Relaxed structures: amorphous Zr54Ni25Ti21

A learned potential made each cell by melting and quenching, and DFT then relaxed it at 0 K.

A cell of the glass, with its volume free (25 Ni, 21 Ti and 54 Zr atoms), relaxed in r2SCAN:
100
Lattice="12.313 0 0 0 12.313 0 0 0 12.313" pbc="T T T"
Zr 6.542 0.711 0.19
Zr 3.332 1.234 0.282
Zr 11.228 3.687 0.285
Ti 1.427 5.581 0.296
Ni 10.565 6.41 0.282
Zr 8.656 8.323 0.307
Zr 12.29 8.215 0.426
Zr 2.363 10.382 0.67
Zr 5.333 8.53 0.78
Ni 4.809 11.083 1.041
Zr 9.395 11.969 1.032
Ti 6.782 5.758 1.059
Ni 2.824 7.663 1.09
Ti 8.49 3.562 1.348
Zr 1.394 3.05 2.015
Zr 4.771 3.59 1.955
Ni 9.15 5.753 2.095
Ni 1.557 0.376 2.169
Ti 12.084 10.865 2.216
Zr 7.022 10.465 2.504
Zr 11.096 1.517 2.552
Zr 11.741 5.683 2.569
Zr 7.491 1.355 2.908
Ti 5.068 6.569 2.912
Zr 10.359 8.604 2.861
Zr 4.168 0.308 2.971
Ti 7.724 7.455 3.01
Ti 1.03 8.416 3.072
Zr 2.493 5.777 3.164
Zr 3.832 9.49 3.473
Ti 9.816 3.396 3.833
Zr 7.095 4.47 3.814
Ni 1.746 10.764 3.897
Zr 9.479 11.596 3.895
Ni 6.026 8.76 4.176
Ni 5.664 2.257 4.545
Zr 0.956 0.682 4.644
Zr 3.154 2.871 4.656
Ti 6.321 11.69 4.93
Ni 4.822 4.87 5.039
Zr 9.517 6.128 5.031
Zr 0.075 3.743 5.181
Zr 11.521 9.864 5.237
Zr 0.266 6.825 5.377
Ti 8.326 9.351 5.404
Ti 3.713 7.092 5.502
Ni 2.288 4.998 5.834
Zr 6.706 6.894 5.806
Ti 1.975 9.212 5.89
Zr 7.887 1.588 6.015
Zr 3.581 11.911 5.956
Zr 10.845 1.116 6.224
Ni 9.64 3.599 6.215
Ni 8.791 11.544 6.347
Ti 5.299 9.313 6.425
Ti 7.149 4.391 6.746
Ni 9.765 7.913 6.93
Zr 5.231 2.141 7.157
Zr 1.855 2.109 7.429
Ti 3.999 4.599 7.441
Zr 0.84 11.409 7.412
Ni 2.438 6.989 7.594
Ni 11.67 3.125 7.785
Ni 7.688 8.986 7.791
Zr 6.564 11.458 7.845
Ti 1.076 5.033 7.95
Zr 10.482 5.435 7.915
Zr 0.048 8.11 8.021
Zr 10.11 10.344 7.984
Ni 3.983 0.185 8.432
Ti 7.897 6.643 8.414
Ni 8.843 0.594 8.457
Ti 8.928 2.997 8.497
Zr 4.808 7.099 8.486
Zr 3.245 9.794 8.532
Ti 6.218 4.364 9.275
Zr 11.357 0.901 9.381
Ti 6.768 1.495 9.619
Ni 2.812 5.133 9.73
Zr 4.074 2.681 9.996
Ni 10.842 3.549 9.99
Zr 9.82 8.149 9.98
Zr 2.013 0.104 10.101
Zr 6.443 8.925 10.099
Zr 12.246 10.21 10.336
Zr 2.057 7.618 10.449
Zr 11.943 5.954 10.459
Zr 1.149 3.058 10.562
Zr 8.667 11.299 10.555
Zr 4.934 11.539 10.664
Ni 6.81 6.587 10.812
Zr 8.85 5.153 11.048
Ni 3.87 9.172 11.064
Zr 9.05 1.981 11.374
Zr 4.479 5.857 11.697
Ti 6.356 3.494 11.81
Ni 3.084 3.849 12.232
Ni 6.966 10.402 12.227
Zr 0.018 0.462 12.291
Ni 10.656 10.069 12.262

A cell of the glass, with its volume free (25 Ni, 21 Ti and 54 Zr atoms), relaxed in r2SCAN:
100
Lattice="12.2993 0 0 0 12.2993 0 0 0 12.2993" pbc="T T T"
Zr 12.022 6.387 0.133
Ti 8.41 2.63 0.186
Zr 1.412 1.231 0.263
Zr 8.878 10.408 0.289
Zr 6.479 0.479 0.403
Ni 7.052 5.938 0.369
Ti 2.727 5.165 0.493
Ti 10.97 3.43 0.555
Ni 1.021 8.798 1.126
Zr 3.909 7.887 1.594
Ni 10.742 8.619 1.587
Ni 5.216 5.304 1.812
Zr 11.752 11.04 1.811
Ni 11.561 1.455 1.92
Zr 3.567 2.807 1.913
Zr 8.26 7.772 1.923
Zr 6.111 10.053 2.001
Zr 4.009 12.284 2.197
Zr 9.147 0.607 2.3
Ti 1.393 6.86 2.467
Zr 0.894 3.972 2.551
Zr 8.097 4.716 2.55
Zr 6.528 2.269 2.701
Ni 8.834 10.416 2.841
Zr 10.885 6.22 2.957
Zr 2.125 10.194 3.025
Ni 6.771 12.064 3.332
Zr 1.212 0.961 3.467
Ti 3.348 5.312 3.543
Ni 0.14 8.501 3.592
Zr 10.64 2.925 3.743
Ni 5.308 3.945 3.899
Zr 5.845 6.775 3.928
Ti 10.326 9.383 4.253
Ti 8.724 6.848 4.595
Ti 2.965 7.856 4.561
Ti 11.225 12.153 4.608
Zr 4.682 10.125 4.709
Ti 2.822 2.85 4.932
Zr 7.407 9.095 5.026
Ni 2.851 12.12 5.045
Zr 5.159 0.845 5.092
Ni 7.42 4.639 5.12
Zr 0.931 5.62 5.163
Zr 8.041 2.238 5.287
Zr 8.394 11.732 5.323
Ni 0.307 2.972 5.591
Zr 0.963 9.75 5.732
Zr 10.026 4.729 5.767
Ni 3.794 5.98 6.109
Zr 5.238 3.852 6.433
Zr 11.113 7.546 6.421
Zr 1.081 0.64 6.813
Ti 4.739 8.256 6.921
Zr 10.623 1.893 6.988
Zr 6.987 6.331 6.972
Zr 10.746 10.85 6.952
Ti 3.26 10.898 7.252
Ni 6.419 1.462 7.378
Ti 3.823 1.434 7.546
Zr 6.068 10.886 7.473
Zr 2.401 3.903 7.631
Ti 12.047 4.795 7.698
Zr 2.04 7.23 7.713
Ti 7.983 3.445 7.847
Zr 8.561 8.983 7.928
Zr 8.515 0.299 8.531
Zr 9.554 5.932 8.662
Ni 5.384 3.314 8.91
Zr 0.97 10.208 8.893
Ni 11.509 0.24 8.978
Ni 6.54 7.969 9.115
Zr 4.356 5.901 9.201
Zr 11.749 7.683 9.412
Ti 2.473 0.196 9.607
Zr 0.503 2.415 9.637
Zr 4.267 9.494 9.638
Zr 5.492 0.565 9.783
Ti 10.246 10.425 9.818
Zr 9.872 2.995 9.935
Ti 1.473 5.223 9.94
Zr 7.086 5.35 10.026
Ni 7.278 2.447 10.182
Ti 7.177 10.435 10.254
Ni 11.356 4.993 10.44
Zr 3.375 2.924 10.544
Ni 8.341 0.336 11.042
Ni 0.468 11.652 10.969
Zr 2.267 7.637 11.063
Zr 9.135 7.899 11.059
Zr 10.711 0.573 11.69
Ni 4.647 6.036 11.743
Zr 6.082 8.09 11.741
Ti 11.854 9.442 11.666
Ni 3.9 0.689 11.895
Ni 5.222 10.69 11.905
Ni 0.958 3.768 11.985
Ti 9.236 5.277 12.018
Zr 5.728 3.587 12.213
Zr 2.64 10.587 12.193

A cell of the glass, with its volume free (25 Ni, 21 Ti and 54 Zr atoms), relaxed in r2SCAN:
100
Lattice="12.3116 0 0 0 12.3116 0 0 0 12.3116" pbc="T T T"
Zr 1.412 0.216 0.239
Zr 7.983 6.839 0.354
Ni 1.576 2.764 0.487
Zr 4.083 10.453 0.473
Zr 2.106 5.608 0.554
Zr 4.21 0.786 0.783
Ni 6.701 12.29 0.88
Zr 5.153 5.692 1.226
Ti 6.827 9.601 1.303
Ti 6.235 2.618 1.445
Zr 0.788 9.186 1.389
Zr 9.305 3.134 1.494
Ni 12.296 6.707 1.452
Ni 11.127 1.154 1.664
Zr 9.805 9.01 2.034
Ni 7.408 4.703 2.103
Zr 0.141 3.938 2.205
Zr 3.567 8.091 2.156
Ti 3.176 2.882 2.306
Zr 8.915 12.149 2.269
Zr 10.177 5.984 2.636
Ni 3.141 5.232 2.891
Ti 0.965 1.295 3.01
Zr 2.774 11.302 2.971
Ti 5.85 11.769 3.112
Zr 7.157 7.236 3.274
Zr 11.776 11.184 3.392
Ni 5.145 9.5 3.499
Ni 7.647 10.126 3.598
Ti 1.387 6.305 3.799
Ti 7.403 1.942 3.957
Zr 5.307 4.236 4.014
Zr 10.656 2.072 4.123
Zr 11.889 8.164 4.125
Ti 8.381 4.359 4.349
Zr 4.231 1.355 4.647
Zr 1.898 3.459 4.793
Zr 4.22 7.079 4.816
Ti 2.175 9.115 4.785
Ni 9.151 12.31 4.821
Zr 9.658 9.814 5.324
Zr 11.435 4.88 5.621
Zr 9.148 6.769 5.582
Ti 4.395 10.827 5.585
Zr 1.654 12.235 5.589
Zr 6.721 9.035 5.745
Ti 6.917 12.156 5.748
Ti 6.416 6.045 6.141
Ni 0.166 9.958 6.109
Ni 12.22 2.229 6.293
Zr 9.103 2.43 6.534
Zr 6.145 2.974 6.589
Zr 11.073 12.231 6.585
Ni 11.06 7.874 6.727
Zr 1.262 7.183 6.84
Zr 3.76 4.879 7.03
Ni 4.608 0.308 7.2
Ni 1.124 4.424 7.167
Ni 8.613 11.257 7.318
Zr 2.571 1.991 7.481
Zr 4.344 7.704 7.708
Zr 2.368 10.239 7.798
Ti 8.43 5.058 8.128
Zr 8.764 8.416 8.128
Zr 6.072 10.294 8.289
Ni 5.973 5.052 8.536
Zr 6.755 0.73 8.606
Zr 11.736 3.267 8.63
Zr 11.613 9.593 8.621
Zr 11.201 6.358 8.947
Zr 0.506 0.206 9.137
Zr 9.741 1.226 9.07
Ni 7.5 3.048 9.11
Ti 4.812 3.029 9.344
Ni 2.012 7.887 9.306
Ti 1.664 5.453 9.352
Ti 6.569 7.167 9.618
Ti 8.935 10.953 9.72
Zr 3.758 0.079 9.87
Ni 8.759 6.54 10.172
Zr 4.336 9.127 10.245
Zr 2.042 2.702 10.269
Zr 4.173 5.939 10.501
Ni 7.377 9.061 10.723
Zr 9.567 4.101 10.764
Zr 1.442 10.215 10.782
Ni 5.845 1.632 11.134
Zr 10.042 8.656 11.117
Ti 6.306 11.28 11.054
Zr 6.725 4.347 11.24
Ti 0.472 7.499 11.156
Ti 12.247 4.675 11.357
Zr 8.332 1.222 11.589
Zr 11.398 1.867 11.582
Ni 2.843 7.968 11.945
Ti 4.089 3.481 12.067
Ni 10.581 6.351 12.126
Ni 5.571 7.848 12.227
Zr 11.008 11.277 12.19
Ni 8.516 10.704 12.265

A cell of the glass, with its volume free (25 Ni, 21 Ti and 54 Zr atoms), relaxed in r2SCAN:
100
Lattice="12.2988 0 0 0 12.2988 0 0 0 12.2988" pbc="T T T"
Zr 10.472 4.215 0.025
Zr 5.189 4.128 0.077
Ti 3.008 1.514 0.609
Ti 8.633 6.743 0.603
Zr 7.698 1.966 0.735
Ni 7.836 4.531 0.748
Ti 2.887 10.892 0.728
Zr 2.105 4.372 0.84
Ni 3.72 6.437 0.857
Ti 7.361 9.07 1.192
Ni 8.422 11.436 1.351
Zr 5.627 11.794 1.401
Ni 11.011 10.758 1.467
Ni 1.09 9.305 1.698
Zr 11.948 1.955 1.756
Ti 6.114 6.501 1.979
Zr 10.807 8.132 2.124
Zr 4.617 8.926 2.366
Ti 0.74 11.65 2.364
Ti 4.834 2.084 2.564
Ni 10.045 0.585 2.671
Zr 1.834 7.175 2.663
Ni 3.214 12.191 2.715
Ti 9.578 3.06 2.817
Zr 12.009 4.88 2.751
Ti 2.153 2.064 3.147
Ti 4.086 4.838 3.063
Zr 6.752 3.836 3.169
Ni 6.831 10.417 3.321
Zr 9.139 5.863 3.474
Zr 7.426 0.798 3.613
Zr 9.483 10.552 3.671
Ti 7.477 8.223 3.894
Ni 3.847 7.181 4.231
Ni 12.057 6.968 4.32
Ti 12.215 9.446 4.28
Zr 2.517 10.142 4.263
Zr 4.981 11.864 4.565
Zr 11.94 2.515 4.745
Zr 1.973 4.508 4.869
Ti 12.1 11.917 4.89
Zr 6.036 5.977 5.121
Ti 4.659 3.052 5.178
Ti 10.021 8.124 5.266
Zr 9.589 0.803 5.456
Zr 8.626 3.563 5.491
Zr 2.373 0.86 5.654
Zr 5.007 8.884 5.768
Zr 11.495 5.278 6.031
Zr 1.876 7.546 5.973
Zr 7.507 10.814 6.311
Ni 7.636 8.291 6.43
Zr 6.641 1.372 6.629
Ti 10.38 10.641 6.737
Zr 8.65 6.056 6.891
Ni 11.643 7.789 7.047
Zr 0.966 10.192 7.109
Zr 3.79 5.273 7.216
Ti 11.778 0.789 7.283
Ni 10.743 3.059 7.266
Ti 6.331 4.122 7.327
Zr 4.221 11.247 7.409
Zr 1.259 3.469 7.681
Zr 4.141 2.116 7.851
Ni 1.243 6.034 7.916
Zr 5.997 6.922 8.295
Ti 8.781 3.507 8.419
Zr 9.037 0.674 8.647
Zr 9.545 8.281 8.638
Zr 1.838 0.471 8.675
Ni 6.466 12.14 8.787
Zr 3.388 8.696 8.965
Zr 11.029 5.41 9.152
Zr 6.311 9.62 9.153
Ni 8.771 10.589 9.357
Zr 0.483 7.932 9.493
Zr 11.39 11.133 9.502
Ni 5.22 4.696 9.621
Zr 11.521 2.316 9.816
Zr 6.397 2.299 9.957
Ni 1.828 10.437 10.035
Zr 3.008 5.899 10.304
Zr 2.903 2.878 10.395
Ni 0.76 4.668 10.418
Zr 7.911 5.42 10.394
Zr 4.172 11.983 10.482
Ni 7.885 8.115 10.661
Ni 8.934 2.746 10.774
Ni 10.251 7.024 11.039
Zr 7.323 11.555 11.275
Zr 5.593 7.463 11.535
Zr 0.869 0.191 11.705
Zr 9.719 9.494 11.764
Ti 0.25 9.733 11.832
Ni 0.551 2.772 11.874
Ni 4.925 9.889 11.914
Zr 10.177 0.425 12.026
Ti 2.69 8.306 11.978
Ni 5.257 1.489 12.09
Zr 0.204 6.646 12.226

A cell of the glass, with its volume free (25 Ni, 21 Ti and 54 Zr atoms), relaxed in r2SCAN:
100
Lattice="12.306 0 0 0 12.306 0 0 0 12.306" pbc="T T T"
Ni 4.189 11.935 0.164
Ni 8.366 2.267 0.272
Ni 11.651 4.766 0.624
Zr 11.718 1.694 0.686
Ni 3.007 6.069 1.017
Zr 9.79 6.947 1.076
Zr 0.669 7.181 1.102
Zr 3.562 8.899 1.099
Ti 3.936 1.963 1.205
Ti 1.638 3.891 1.226
Zr 7.267 5.047 1.2
Ni 4.804 4.276 1.439
Ni 11.033 9.312 1.377
Zr 1.838 11.647 1.407
Zr 6.651 8.059 1.562
Ti 5.988 10.922 1.609
Zr 9.221 0.164 1.805
Zr 6.604 1.993 2.348
Zr 9.648 3.445 2.269
Ni 0.902 9.394 2.471
Zr 8.813 9.674 2.852
Ti 11.572 11.116 2.887
Ti 12.044 5.21 3.188
Zr 4.553 6.425 3.193
Zr 1.496 1.794 3.327
Ni 2.131 5.181 3.32
Ni 3.162 9.883 3.318
Ni 9.578 5.832 3.435
Zr 4.22 0.04 3.543
Ti 11.052 1.353 3.836
Zr 3.926 3.401 3.917
Zr 11.068 8.12 3.882
Zr 5.533 9.415 3.921
Zr 7.088 4.445 4.127
Ti 7.171 11.817 4.148
Zr 1.832 7.726 4.274
Zr 7.645 7.341 4.525
Ti 8.524 1.862 4.639
Zr 1.5 11.234 4.622
Zr 10.557 3.828 5.337
Zr 9.989 11.198 5.435
Zr 1.264 3.903 5.616
Ni 7.635 9.769 5.629
Zr 5.845 1.951 5.719
Ni 3.004 5.861 5.805
Ti 2.995 1.223 5.938
Ni 9.407 6.024 5.864
Ni 3.123 9.646 5.912
Ti 11.997 6.46 6.025
Ti 5.293 5.012 6.112
Zr 4.992 7.921 6.303
Ti 12.269 9.389 6.336
Ti 4.981 11.153 6.312
Zr 0.192 0.861 6.373
Ni 3.474 3.592 6.876
Zr 7.935 3.705 6.958
Zr 9.786 8.388 6.973
Zr 7.592 0.081 7.185
Zr 10.011 1.51 7.373
Ti 7.438 6.594 7.468
Zr 2.035 7.813 7.468
Zr 2.084 11.174 7.766
Ni 12.15 3.013 8.011
Zr 7.037 9.671 8.121
Ni 11.889 7.202 8.332
Zr 10.252 5.007 8.361
Zr 1.336 5.028 8.499
Zr 5.24 2.983 8.637
Zr 4.345 5.959 8.627
Zr 2.301 2.007 8.73
Ti 4.211 9.229 8.766
Zr 10.034 10.92 8.913
Zr 5.033 12.092 9.079
Ni 6.175 7.562 9.44
Zr 0.151 9.37 9.533
Zr 7.839 2.052 9.6
Zr 0.011 0.524 9.791
Ni 10.509 2.551 9.782
Zr 9.085 7.776 9.798
Ni 7.745 11.539 9.846
Zr 7.226 5.066 9.902
Ti 11.663 6.34 10.636
Zr 2.457 7.499 10.62
Ti 0.339 3.399 10.693
Ni 4.507 1.6 10.826
Zr 2.666 10.898 10.787
Zr 3.384 4.122 11.083
Zr 5.78 9.572 11.132
Ti 9.667 0.67 11.166
Ni 10.994 8.565 11.45
Zr 9.64 4.192 11.517
Ni 1.303 5.414 11.559
Ti 2.1 1.53 11.675
Ti 6.142 3.144 11.724
Ni 7.617 7.093 11.681
Zr 5.053 6.482 11.849
Zr 6.701 0.264 11.94
Zr 8.712 9.947 12
Ti 11.49 11.163 12.065
Ni 0.996 9.438 12.215

A cell of the glass, with its volume free (25 Ni, 21 Ti and 54 Zr atoms), relaxed in r2SCAN:
100
Lattice="12.3025 0 0 0 12.3025 0 0 0 12.3025" pbc="T T T"
Zr 2.113 5.108 0.082
Ni 10.446 6.495 0.14
Zr 8.577 8.508 0.144
Ni 1.645 0.35 0.323
Ni 0.885 2.695 0.41
Ni 4.545 4.588 0.568
Zr 11.236 9.006 0.715
Ti 9.018 4.826 1.011
Zr 8.606 11.5 1.124
Ti 1.457 7.802 1.433
Zr 5.513 9.19 1.412
Ni 5.162 2.44 1.691
Zr 10.856 2.465 1.917
Zr 11.998 5.424 1.997
Ti 4.09 6.538 1.961
Ti 0.676 10.918 2.066
Zr 7.889 2.148 2.195
Ni 7.242 7.005 2.38
Ti 6.063 11.87 2.419
Zr 3.275 0.371 2.475
Ti 0.808 1.48 2.737
Zr 2.851 3.664 2.738
Ni 10.14 10.143 2.681
Zr 6.333 4.708 2.786
Zr 9.759 7.354 2.956
Zr 3.043 9.393 3.17
Zr 7.578 9.4 3.324
Ti 10.873 12.267 3.58
Zr 9.506 4.472 3.734
Ni 0.516 3.988 4.035
Zr 0.16 8.762 3.994
Zr 5.625 1.762 4.225
Zr 2.067 6.414 4.232
Zr 5.243 7.484 4.407
Zr 8.099 12.05 4.507
Ni 9.358 2.006 4.598
Zr 1.197 11.627 4.771
Zr 4.98 11.004 4.864
Ti 10.091 9.784 5.04
Ti 11.458 6.096 5.119
Zr 2.488 1.978 5.242
Ti 11.66 2.27 5.172
Ti 7.96 6.395 5.241
Ti 7.35 3.687 5.448
Zr 4.534 4.373 5.469
Ni 10.582 0.201 6.113
Zr 7.337 8.979 6.148
Zr 3.218 8.945 6.322
Ni 3.248 6.319 6.479
Ni 6.646 11.991 6.635
Zr 1.233 4.422 6.664
Ti 0.68 7.742 6.727
Ti 8.537 1.55 6.899
Zr 9.825 4.18 6.905
Zr 5.337 1.77 7.101
Zr 12.064 10.719 7.237
Zr 10.123 8.004 7.296
Zr 3.085 11.965 7.252
Zr 5.594 6.716 7.446
Ti 0.615 1.37 7.729
Ni 8.172 6.176 7.654
Zr 8.79 10.974 7.675
Ni 2.849 2.294 7.874
Ni 3.93 4.399 8.059
Zr 5.45 10.27 8.149
Zr 6.878 3.871 8.417
Zr 11.674 5.843 8.522
Ni 11.533 3.158 8.659
Zr 2.471 6.671 8.845
Ti 10.428 0.773 9.007
Ni 0.142 8.658 9
Ni 9.157 2.964 9.317
Zr 7.821 8.342 9.339
Zr 2.524 9.808 9.272
Zr 7.168 0.741 9.371
Ni 0.406 11.517 9.541
Ni 4.946 7.959 9.611
Zr 1.696 3.681 9.711
Ni 6.62 6.054 9.732
Ni 4.53 12.055 9.805
Ti 4.584 2.26 9.875
Ti 2.244 0.611 10.139
Zr 10.537 10.127 10.162
Ti 4.471 5.084 10.269
Zr 8.992 5.479 10.343
Ni 10.35 7.658 10.263
Ni 0.06 1.588 10.431
Ni 8.523 11.492 10.812
Zr 0.399 6.974 11.104
Zr 6.28 10.074 11.096
Zr 11.389 3.864 11.335
Zr 9.109 1.787 11.555
Ti 1.017 9.894 11.592
Zr 6.674 3.515 11.683
Zr 3.534 7.877 11.703
Zr 3.553 11.039 12.132
Zr 5.927 0.709 12.208
Zr 6.403 6.556 12.203
Zr 11.481 0.001 12.297
Ti 3.241 2.327 12.256
